Relaxed structures: amorphous Zn79Si21 oxide

A learned potential made each cell by melting and quenching, and DFT then relaxed it at 0 K.

A cell of the glass, with its volume free (O53Si9Zn35), relaxed in r2SCAN+rVV10:
97
Lattice="10.56 0 0 0 10.56 0 0 0 10.56" pbc="T T T"
O 5.447 4.364 0.191
O 8.619 4.402 0.211
O 7.191 9.586 0.192
Zn 2.466 5.336 0.514
Si 5.471 5.933 0.541
Si 0.947 1.113 0.635
Zn 8.634 2.258 0.832
Zn 9.111 9.656 0.791
O 0.064 2.442 0.983
O 0.664 5.847 0.959
O 4.021 6.363 1.221
Zn 4.007 8.44 1.416
O 6.729 6.246 1.501
O 5.554 1.306 1.6
O 2.526 3.731 1.807
O 1.824 0.68 1.934
O 8.429 0.561 1.956
Zn 8.026 4.903 1.967
Zn 6.638 10.263 2.069
Zn 0.609 4.033 2.191
O 9.162 8.271 2.183
O 7.399 3.115 2.391
Zn 10.27 6.664 2.449
Zn 7.252 7.826 2.494
O 2.42 8.674 2.614
O 5.515 8.831 2.638
Si 6.066 2.299 2.772
Zn 3.884 4.956 2.846
Zn 3.088 2.213 3.01
O 9.625 4.85 3.09
Si 2.147 10.192 3.174
O 4.816 3.174 3.368
O 3.5 0.292 3.753
Zn 8.744 0.886 3.769
O 2.245 5.352 3.933
O 4.951 6.182 3.915
O 6.576 1.299 4.037
Zn 9.959 8.953 3.98
Zn 2.134 7.287 4.089
O 7.571 6.949 4.205
O 0.917 10.289 4.229
O 0.22 7.257 4.287
Zn 4.504 9.167 4.354
Zn 8.658 3.793 4.51
O 9.727 2.237 4.566
O 2.147 2.835 4.739
Si 6.334 6.015 4.684
O 6.731 4.421 4.892
O 8.683 9.877 5
Si 2.251 4.384 5.247
Zn 0.822 1.495 5.288
Zn 5.047 3.43 5.442
O 3.266 8.052 5.434
O 5.955 9.716 5.484
Si 6.188 0.753 5.573
Zn 9.998 6.129 5.615
Zn 7.428 8.421 5.776
O 5 1.68 6.149
O 3.66 4.636 6.074
O 8.958 4.633 6.333
O 1.069 4.852 6.262
Zn 4.199 6.547 6.343
O 6.146 6.549 6.26
Zn 9.162 0.352 6.61
O 7.416 1.126 6.594
O 8.871 7.438 6.693
Zn 7.245 5.06 7.012
Zn 2.343 8.58 7.084
O 0.065 1.594 7.165
Zn 10.199 3.463 7.193
O 0.774 7.411 7.719
O 2.271 10.266 7.819
Si 9.797 7.959 7.926
Zn 6.398 1.958 7.97
O 9.691 9.577 7.975
O 6.139 3.944 8.066
Zn 1.649 5.657 8.056
O 3.611 7.305 8.094
O 5.92 8.837 8.198
Zn 0.599 0.215 8.557
O 0.156 4.475 8.799
Si 4.737 8.081 8.994
Zn 3.497 0.329 9.072
O 4.862 1.621 9.201
Zn 4.434 3.567 9.214
O 2.811 4.598 9.284
O 9.113 7.377 9.323
Zn 7.373 8.293 9.358
Zn 1.337 3.286 9.635
O 7.643 1.953 9.704
Zn 7.16 3.876 9.744
O 5.637 6.899 9.79
O 1.968 1.541 9.98
Zn 9.853 5.683 10.091
O 4.028 9.063 10.118
Zn 6.252 0.735 10.313
O 0.094 10.463 10.546

A cell of the glass, with its volume free (O56Si10Zn36), relaxed in r2SCAN+rVV10:
102
Lattice="10.791 0 0 0 10.791 0 0 0 10.791" pbc="T T T"
O 4.457 8.478 0.017
Zn 2.687 1.819 0.113
O 10.462 3.874 0.177
O 7.49 8.024 0.318
O 7.025 0.207 0.507
O 7.655 5.287 0.624
Zn 9.848 5.692 0.589
O 4.044 5.849 0.559
O 10.071 1.235 0.704
Si 7.462 3.692 0.815
Zn 5.558 1.509 0.912
Zn 0.539 10.449 0.881
O 1.061 6.312 0.998
Si 4.275 7.334 1.149
O 2.151 0.503 1.335
Si 10.133 2.744 1.294
O 2.982 3.49 1.342
O 6.047 3.352 1.477
O 9.682 9.343 1.513
O 8.612 3.169 1.928
Zn 4.581 4.465 1.923
Zn 7.863 10.101 2.027
Zn 7.261 6.751 2.063
O 2.976 7.802 2.106
O 9.285 6.755 2.156
O 5.393 7.26 2.313
Si 1.636 6.915 2.364
O 0.237 2.918 2.604
Si 9.797 8.18 2.689
O 5.024 1.164 2.775
Zn 1.912 3.791 2.887
Zn 3.061 0.843 2.963
O 0.613 8.01 3.058
O 6.159 9.598 3.174
O 7.678 0.746 3.526
O 1.931 5.754 3.493
Si 6.07 0.335 3.717
Zn 4.532 8.675 3.674
Zn 8.274 2.624 3.815
O 4.793 4.789 3.876
O 7.254 5.925 3.985
O 8.9 8.601 3.968
O 10.745 10.669 3.961
Zn 0.42 1.689 4.178
O 2.295 2.314 4.187
O 3.12 10.104 4.213
Zn 1.278 9.492 4.51
Si 6.226 4.907 4.69
Zn 3.612 5.96 4.814
Zn 9.063 10.492 4.848
O 6.836 3.409 4.887
O 9.649 2.332 5.109
Zn 8.449 7.01 5.126
O 5.64 0.441 5.271
Zn 0.888 6.157 5.374
O 4.036 7.765 5.379
O 9.901 5.718 5.555
Zn 3.718 0.31 5.837
Zn 2.853 3.219 5.755
O 1.456 7.993 5.797
Zn 5.967 2.157 6.133
Zn 9.833 3.872 6.059
O 2.394 5.027 6.082
O 5.783 5.476 6.171
Si 2.916 8.26 6.484
O 8.363 10.582 6.606
O 3.924 2.042 6.722
O 8.309 7.527 6.953
O 2.987 9.784 7.099
O 0.16 10.588 7.245
Zn 7.451 9.031 7.625
Si 9.47 0.14 7.775
Si 5.89 5.449 7.815
Zn 9.251 6.098 7.806
O 6.458 2.232 7.923
O 9.885 4.247 7.918
Zn 2.863 5.468 7.944
O 3.073 7.422 7.872
O 4.574 4.609 8.301
O 7.359 4.972 8.32
Zn 8.142 3.157 8.4
Zn 1.412 9.852 8.395
O 9.382 1.601 8.47
Zn 4.08 2.736 8.602
O 5.869 6.898 8.56
O 5.911 9.645 8.629
Zn 5.83 0.713 8.779
Zn 4.52 8.242 8.855
O 8.87 9.988 9.046
Zn 0.472 3.704 9.085
O 1.505 5.554 9.255
O 2.213 2.942 9.403
O 9.639 6.79 9.712
Zn 7.381 6.499 9.845
Zn 0.914 7.235 9.881
O 4.522 1.456 10.072
O 0.831 9.141 10.064
Zn 8.559 0.972 10.241
O 7.749 2.805 10.32
Zn 9.279 8.624 10.344
Zn 6.212 9.364 10.639
Zn 2.443 4.747 10.744

A cell of the glass, with its volume free (O53Si9Zn35), relaxed in r2SCAN+rVV10:
97
Lattice="10.6037 0 0 0 10.6037 0 0 0 10.6037" pbc="T T T"
Zn 7.265 5.935 0.149
Zn 2.486 10.43 0.13
Zn 2.571 3.815 0.357
O 3.101 8.555 0.355
Si 10.032 6.571 0.603
O 8.706 3.124 0.816
Zn 7.881 1.33 0.873
O 2.614 5.933 0.946
O 5.392 10.346 0.97
O 8.807 10.272 1.096
Zn 0.003 0.573 1.249
O 9.006 7.667 1.194
Zn 5.093 8.485 1.319
Zn 4.513 5.323 1.752
O 10.448 5.525 1.761
O 1.755 0.056 1.878
O 6.554 5.312 1.869
O 1.624 3.471 2.043
Zn 10.205 3.537 2.073
Si 8.529 8.971 2.05
O 4.015 2.494 2.249
Zn 7.338 3.684 2.271
O 7.02 8.637 2.478
Zn 5.257 1.05 2.648
O 7.047 1.798 2.629
Zn 1.598 5.717 2.622
O 4.659 7.087 2.552
O 10.149 1.677 2.778
Zn 1.907 9.281 3.039
Si 2.869 3.219 3.115
Zn 6.587 6.858 3.229
O 9.493 9.084 3.384
O 3.285 4.783 3.48
O 1.625 7.496 3.465
O 4.705 9.995 3.649
O 8.747 3.873 3.717
Zn 8.495 1.761 3.859
Zn 3.59 7.143 4.069
Zn 0.668 1.14 4.211
Zn 10.425 7.613 4.257
O 2.26 2.421 4.442
O 10.403 5.692 4.728
O 5.063 1.852 4.787
O 7.78 6.181 4.79
O 1.833 10.315 4.837
Zn 3.553 0.59 4.874
Si 8.915 4.995 4.887
O 5.648 7.788 4.882
Si 5.59 9.409 4.887
Zn 8.946 9.831 5.204
O 7.044 10.046 5.312
O 9.493 1.127 5.397
O 2.989 7.037 5.849
Zn 1.284 6.043 6.006
O 10.219 8.605 6.013
Si 5.384 2.527 6.2
O 5.54 4.176 6.189
O 4.705 9.829 6.247
O 8.7 4.236 6.334
Zn 6.801 7.104 6.264
Zn 2.353 2.835 6.373
Zn 4.103 5.471 6.465
Zn 1.264 9.407 6.486
Zn 8.893 2.278 6.793
O 6.796 1.988 6.908
O 2.413 4.624 6.855
Zn 6.383 0.065 7.136
O 4.119 2.134 7.169
Zn 7.078 4.493 7.328
Zn 3.773 8.199 7.273
O 1.396 1.648 7.587
O 0.247 6.226 7.617
O 5.239 6.766 7.589
Zn 9.544 7.446 7.556
O 7.816 8.085 7.569
O 2.468 9.451 7.904
Zn 3.154 0.614 7.957
Zn 1.506 5.186 8.541
O 9.675 2.509 8.555
Zn 6.556 8.152 8.948
O 5.916 9.989 8.885
Si 0.63 2.119 8.956
O 2.8 6.633 9.087
O 7.006 4.515 9.19
Zn 4.667 6.034 9.373
O 1.268 3.539 9.554
Zn 8.912 3.911 9.677
O 3.854 0.871 9.773
Zn 5.717 3.269 9.926
Si 5.372 0.361 10.093
O 0.77 0.952 10.071
O 6.452 1.597 10.116
O 9.13 5.834 10.071
O 5.865 7.241 10.424
O 4.366 4.399 10.454
Si 2.323 7.205 10.554
O 0.69 7.384 10.569

A cell of the glass, with its volume free (O56Si10Zn36), relaxed in r2SCAN+rVV10:
102
Lattice="10.7275 0 0 0 10.7275 0 0 0 10.7275" pbc="T T T"
O 8.317 7.429 0.118
O 5.865 10.529 0.117
O 0.015 1.493 0.177
O 5.187 3.954 0.435
O 2.349 4.796 0.527
Zn 9.037 5.502 0.467
Zn 0.999 3.337 0.65
Zn 10.088 9.07 0.629
O 8.556 10.36 0.6
O 1.662 7.193 1.113
O 2.556 2.176 1.295
Zn 2.557 8.945 1.257
Zn 9.217 1.444 1.356
O 10.048 3.698 1.521
O 7.483 2.198 1.578
O 0.918 9.8 1.705
Zn 1.272 0.92 1.93
Zn 5.704 10.524 2.003
Zn 7.818 7.812 2.119
Zn 5.298 4.766 2.217
O 4.028 9.531 2.308
Zn 2.537 5.35 2.448
O 8.899 5.763 2.472
O 6.236 6.49 2.528
O 9.633 8.384 2.57
O 10.244 1.08 2.947
O 5.337 1.538 2.864
Zn 3.551 2.319 2.935
Si 10.001 4.603 2.869
Zn 0.411 7.238 2.867
Zn 5.04 7.936 2.934
Si 6.778 2.322 3.033
O 6.712 9.194 3.021
O 0.711 5.297 3.101
O 3.388 6.906 3.3
O 3.75 4.16 3.363
Zn 10.46 9.924 3.371
O 6.565 3.862 3.465
Zn 7.397 5.595 3.849
O 2.357 1.043 3.953
Zn 3.819 10.369 4.081
O 7.607 1.499 4.184
O 9.439 3.909 4.227
Zn 9.535 1.952 4.498
O 1.196 7.492 4.665
Zn 7.006 9.999 4.746
Si 2.819 7.296 4.784
O 3.456 8.736 5.136
O 0.522 10.302 5.149
Zn 3.67 4.294 5.276
Si 1.452 0.922 5.359
O 5.215 10.66 5.393
Zn 6.161 1.611 5.729
O 0.407 2.142 5.668
O 7.931 6.07 5.658
O 3.308 6.184 5.856
Zn 9.167 4.589 6.004
O 5.016 3.051 6.108
O 7.208 8.525 6.09
Zn 0.537 8.629 6.112
O 2.567 0.799 6.545
O 7.511 0.441 6.6
Si 8.154 7.365 6.643
Zn 3.492 9.793 6.74
O 2.571 3.853 6.885
O 9.727 7.744 6.86
O 7.902 3.471 7.102
Zn 0.764 3.436 7.224
Zn 6.16 4.195 7.189
Zn 6.366 9.817 7.322
Zn 3.611 2.283 7.424
O 10.31 4.998 7.523
O 1.835 8.795 7.582
Zn 8.382 1.596 7.738
Zn 3.18 5.502 7.73
O 5.042 5.265 8.202
O 7.756 6.947 8.223
O 4.721 9.425 8.18
O 10.052 2.299 8.41
Zn 10.453 6.819 8.475
Zn 8.999 4.116 8.689
O 0.923 0.209 8.8
Si 1.407 9.404 9.025
O 4.373 1.87 9.127
Zn 4.083 7.897 9.221
O 7.453 9.348 9.167
O 2.579 6.578 9.305
Si 0.488 1.649 9.374
O 1.624 2.814 9.358
O 7.505 1.338 9.519
Zn 4.319 0.053 9.605
Si 7.319 7.749 9.596
O 0.18 8.521 9.628
Zn 5.831 5.326 9.926
O 5.802 7.33 10.035
O 2.771 9.431 10.008
O 7.77 4.505 10.08
O 0.094 5.781 10.161
Si 7.382 10.62 10.253
Zn 3.524 2.986 10.465
Zn 6.748 2.829 10.604
Si 1.644 6.136 10.596

A cell of the glass, with its volume free (O53Si9Zn35), relaxed in r2SCAN+rVV10:
97
Lattice="10.653 0 0 0 10.653 0 0 0 10.653" pbc="T T T"
Si 0.078 1.89 0.19
O 5.868 3.846 0.332
O 10.469 7.813 0.349
Zn 7.432 6.898 0.597
O 0.016 0.322 0.709
Zn 7.833 3.736 0.74
O 6.974 8.704 0.815
Zn 1.533 4.642 0.871
Zn 4.881 8.565 0.904
O 1.2 2.731 1.028
O 3.335 5.137 1.259
Zn 6.163 1.407 1.783
Zn 4.739 3.903 1.935
Si 10.377 7.332 1.921
O 0.798 6.088 2.099
O 5.283 10.373 2.119
O 8.817 6.911 2.2
O 7.488 2.675 2.462
O 3.802 8.276 2.475
O 4.387 2.158 2.659
Zn 6.739 9.22 2.702
Zn 3.6 0.292 2.779
Zn 3.364 6.314 2.8
Zn 10.349 10.463 2.753
O 10.018 1.739 2.926
Zn 1.339 2.199 2.918
O 0.188 8.515 2.948
O 9.418 4.281 2.97
O 1.772 0.352 3.269
Si 8.859 2.791 3.338
O 8.34 9.913 3.348
O 4.946 5.172 3.45
Zn 0.543 4.894 3.662
Zn 8.655 5.881 3.832
O 1.941 3.683 3.98
Si 4.178 8.554 4.084
O 5.786 8.293 4.283
Zn 4.474 2.572 4.443
O 3.223 7.331 4.614
Zn 0.31 7.924 4.849
O 3.851 10.024 4.809
Si 5.704 5.032 4.871
O 7.142 5.789 4.944
Si 8.607 9.774 4.924
O 8.727 2.702 4.966
O 10.365 6.088 4.96
O 10.071 10.417 5.106
O 6.048 3.464 5.157
Zn 1.637 10.429 5.165
O 8.634 8.27 5.574
Zn 1.944 3.146 5.801
Zn 6.751 7.513 5.762
O 7.455 10.545 5.8
Zn 9.917 1.539 5.891
O 4.78 5.521 6.145
O 1.38 8.784 6.133
O 1.131 1.423 6.226
O 3.753 2.404 6.18
Zn 4.451 0.506 6.42
Zn 7.555 3.281 6.449
Zn 3.45 6.976 6.459
Zn 10.234 5.467 6.756
O 1.184 4.231 7.222
Zn 4.584 3.831 7.251
Si 7.426 0.4 7.359
O 8.562 1.58 7.464
O 8.918 4.34 7.549
O 5.944 0.969 7.597
Zn 8.612 8.211 7.645
O 4.18 8.456 7.609
O 6.981 7.072 7.674
Zn 1.106 8.042 7.836
O 2.3 6.478 7.9
O 3.283 0.251 7.987
Zn 1.72 1.245 8.023
O 6.324 3.775 8.072
O 10.082 7.087 8.051
Si 1.973 4.988 8.442
O 7.786 9.811 8.376
Zn 7.448 5.324 8.483
Zn 9.53 2.911 8.668
Si 3.531 9.486 8.725
O 3.402 4.28 8.831
Zn 5.525 7.642 8.768
O 0.49 1.843 9.237
O 2.048 9.035 9.301
Zn 6.14 2.477 9.42
O 0.954 5.078 9.716
Zn 10.032 6.229 9.822
O 4.683 9.526 9.867
Zn 6.813 10.07 10.126
Zn 4.507 5.141 10.273
O 8.281 5.486 10.287
O 5.413 6.813 10.462
O 6.719 1.205 10.593
O 9.335 2.729 10.641
Zn 0.725 9.445 10.585

A cell of the glass, with its volume free (O56Si10Zn36), relaxed in r2SCAN+rVV10:
102
Lattice="10.7535 0 0 0 10.7535 0 0 0 10.7535" pbc="T T T"
Zn 0.774 4.573 0.008
O 4.924 9.972 0.216
O 4.252 7.169 0.348
O 9.223 1.484 0.523
Zn 1.578 10.061 0.643
O 6.303 5.462 0.759
O 10.509 9.351 0.823
Zn 10.396 7.364 0.912
Zn 7.39 1.31 1.015
Zn 8.229 5.538 0.965
Zn 4.34 0.753 1.163
Zn 4.114 3.372 1.272
Zn 7.255 8.446 1.403
Zn 0.996 2.026 1.501
O 5.772 2.191 1.481
Zn 4.253 8.726 1.62
O 1.462 6.882 1.673
O 8.693 7.236 1.84
O 8.896 3.926 1.892
O 0.795 4.006 1.944
O 2.876 1.863 1.973
O 7.509 10.315 1.973
O 2.543 9.543 2.266
Zn 9.453 10.09 2.332
O 3.974 4.867 2.361
Zn 5.553 5.88 2.522
O 0.12 0.729 2.689
Zn 2.177 5.276 2.749
O 5.705 8.037 2.707
Si 10.168 4.108 2.883
O 4.694 0.286 3.231
Zn 1.547 8.167 3.167
Zn 5.696 1.917 3.346
Zn 2.792 0.512 3.466
Zn 6.134 9.811 3.494
O 10.214 5.529 3.644
Zn 8.675 6.914 3.769
O 6.929 5.921 3.876
O 10.411 2.95 4.028
O 9.139 9.082 4.005
Si 10.747 1.361 4.198
O 2.133 5.028 4.706
Zn 5.541 7.187 4.778
O 1.454 1.005 4.876
O 9.447 0.756 4.954
O 6.236 2.544 4.995
O 1.173 7.828 4.977
Zn 6.529 4.486 5.086
Si 8.624 10.095 5.197
O 7.005 10.275 5.166
Zn 0.401 5.781 5.33
O 4.399 8.644 5.269
O 4.731 5.404 5.367
O 3.729 2.967 5.451
Si 3.381 4.56 5.632
O 9.156 6.812 5.709
Zn 2.718 8.381 6.083
Si 5.067 2.278 6.151
Zn 10.473 8.267 6.156
O 4.491 0.785 6.385
Zn 5.479 9.845 6.383
O 6.594 7.25 6.514
Zn 2.499 0.949 6.563
O 7.743 4.775 6.583
O 9.094 9.544 6.622
Si 7.955 6.388 6.748
O 2.993 4.613 7.223
O 0.625 5.697 7.272
O 2.086 9.885 7.308
O 5.686 2.974 7.451
O 2.964 7.147 7.613
Zn 4.983 7.2 7.686
Si 2.125 5.786 7.929
Zn 7.693 3.444 7.968
O 2.084 2.084 8.082
O 8.494 6.696 8.248
O 0.057 8.289 8.155
O 5.113 9.161 8.185
Zn 8.803 8.622 8.377
Si 1.062 9.486 8.525
Zn 0.109 2.002 8.585
O 9.644 3.434 8.643
Zn 9.963 5.471 8.614
O 0.251 0.082 8.992
O 5.324 5.831 9.06
Zn 5.341 3.838 9.19
Zn 3.735 9.868 9.298
O 8.074 10.066 9.314
O 1.952 5.585 9.546
Si 2.548 2.132 9.641
Zn 6.346 9.554 9.693
O 7.107 3.261 9.776
O 2.009 8.901 9.795
O 3.783 3.091 10.079
O 2.792 0.622 10.231
Zn 9.545 10.619 10.324
O 1.148 2.66 10.376
O 6.738 7.747 10.404
Zn 8.846 3.207 10.542
Si 5.644 6.549 10.481
O 9.958 5.699 10.58
Zn 2.406 7.103 10.653
